Relaxed surfaces of Ti3CN (R3m)

Miller indices refer to the conventional cell with roughly a = 3.0 Å, c = 21.7 Å. A slab's termination, or an adsorbate's site, needn't be the most stable one. Unless it was free, the lattice is the bulk crystal's, which may come from another functional.

A (01-15) slab (5 C, 5 N and 15 Ti atoms, net moment 1.5 μB), relaxed in PBEsol with the first 5 atoms held:
25
Lattice="3.0209 0 0 1.5104 8.3914 0 0 0 24.1839" pbc="T T F"
Ti 1.51 3.166 11.82
C 3.021 1.766 11.99
Ti 1.51 0.239 12.081
N 1.51 7.106 12.175
Ti 3.021 5.737 12.363
C 3.021 4.423 7.433
Ti 1.51 5.77 7.443
N 3.021 1.413 7.685
Ti 1.51 2.911 7.706
Ti 1.51 0.107 7.958
Ti 3.021 4.546 9.592
C 1.51 3.106 9.752
Ti 3.021 1.599 9.882
N 1.51 0.055 9.952
Ti 1.51 7.046 10.103
Ti 3.021 1.8 14.086
C 1.51 0.392 14.232
Ti 1.51 7.266 14.285
N 3.021 5.76 14.401
Ti 1.51 4.341 14.526
Ti 1.51 0.383 16.289
Ti 3.021 5.905 16.408
C 1.51 7.409 16.495
Ti 3.021 3.127 16.643
N 1.51 4.423 16.658

A (0001) slab (2 C, 2 N and 6 Ti atoms, net moment 1.6 μB), relaxed in PBEsol with the first 4 atoms held:
10
Lattice="3.0209 0 0 -1.5104 2.6161 0 0 0 26.5604" pbc="T T F"
C 0 0 10.932
Ti 1.51 0.872 12.041
Ti 0 1.744 14.52
N 0 0 15.591
Ti 0 0 7.383
N 1.51 0.872 8.406
Ti 0 1.744 9.676
Ti 1.51 0.872 16.836
C 0 1.744 18.121
Ti 0 0 19.168

A (01-18) slab (6 C, 6 N and 18 Ti atoms, net moment 0.2 μB), relaxed in PBEsol with the first 10 atoms held:
30
Lattice="3.0209 0 0 0 10.0037 0 0 0 24.8462" pbc="T T F"
Ti 0 9.83 11.1
N 1.51 1.202 11.222
Ti 0 2.709 11.471
C 1.51 4.218 11.723
Ti 0 5.621 11.871
Ti 1.51 8.005 12.975
N 0 9.381 13.097
Ti 1.51 0.884 13.346
C 0 2.394 13.598
Ti 1.51 3.796 13.746
N 1.51 4.827 7.448
Ti 0 3.514 7.464
Ti 0 6.318 7.796
C 1.51 7.853 7.86
Ti 0 9.184 8.149
Ti 1.51 1.612 9.269
N 0 3.012 9.364
Ti 1.51 4.544 9.631
C 0 6.05 9.838
Ti 1.51 7.492 9.993
Ti 0 6.151 14.785
N 1.51 7.564 14.967
Ti 0 9.064 15.191
C 1.51 0.58 15.487
Ti 0 1.989 15.589
Ti 1.51 4.478 16.604
N 0 5.754 16.885
Ti 1.51 7.253 16.96
Ti 1.51 0.064 17.443
C 0 8.726 17.389

A (0 1 -1 11) slab (7 C, 7 N and 21 Ti atoms, net moment 2 μB), relaxed in PBEsol with the first 12 atoms held:
35
Lattice="3.0209 0 0 1.5104 11.9758 0 0 0 25.7663" pbc="T T F"
Ti 3.021 1.501 11.301
C 1.51 2.952 11.786
Ti 3.021 8.592 12.049
Ti 3.021 4.314 12.151
N 1.51 9.932 12.384
Ti 3.021 11.381 12.867
C 3.021 0.856 13.352
Ti 1.51 6.497 13.615
Ti 1.51 2.219 13.718
N 3.021 7.836 13.951
Ti 1.51 9.286 14.433
C 3.021 10.737 14.918
Ti 3.021 3 7.467
N 1.51 4.281 7.665
Ti 3.021 5.677 8.247
C 1.51 7.179 8.559
Ti 1.51 0.765 8.964
Ti 3.021 8.445 9.04
N 3.021 2.113 9.243
Ti 1.51 3.607 9.767
C 3.021 5.068 10.217
Ti 1.51 10.656 10.522
Ti 1.51 6.463 10.598
N 1.51 0.038 10.818
Ti 3.021 4.372 15.107
Ti 3.021 0.14 15.244
N 1.51 5.733 15.505
Ti 3.021 7.181 15.97
C 1.51 8.653 16.519
Ti 1.51 2.409 16.635
Ti 3.021 10.003 16.811
N 3.021 3.623 17.106
Ti 1.51 5.085 17.42
C 3.021 6.456 18.079
Ti 1.51 7.756 18.357
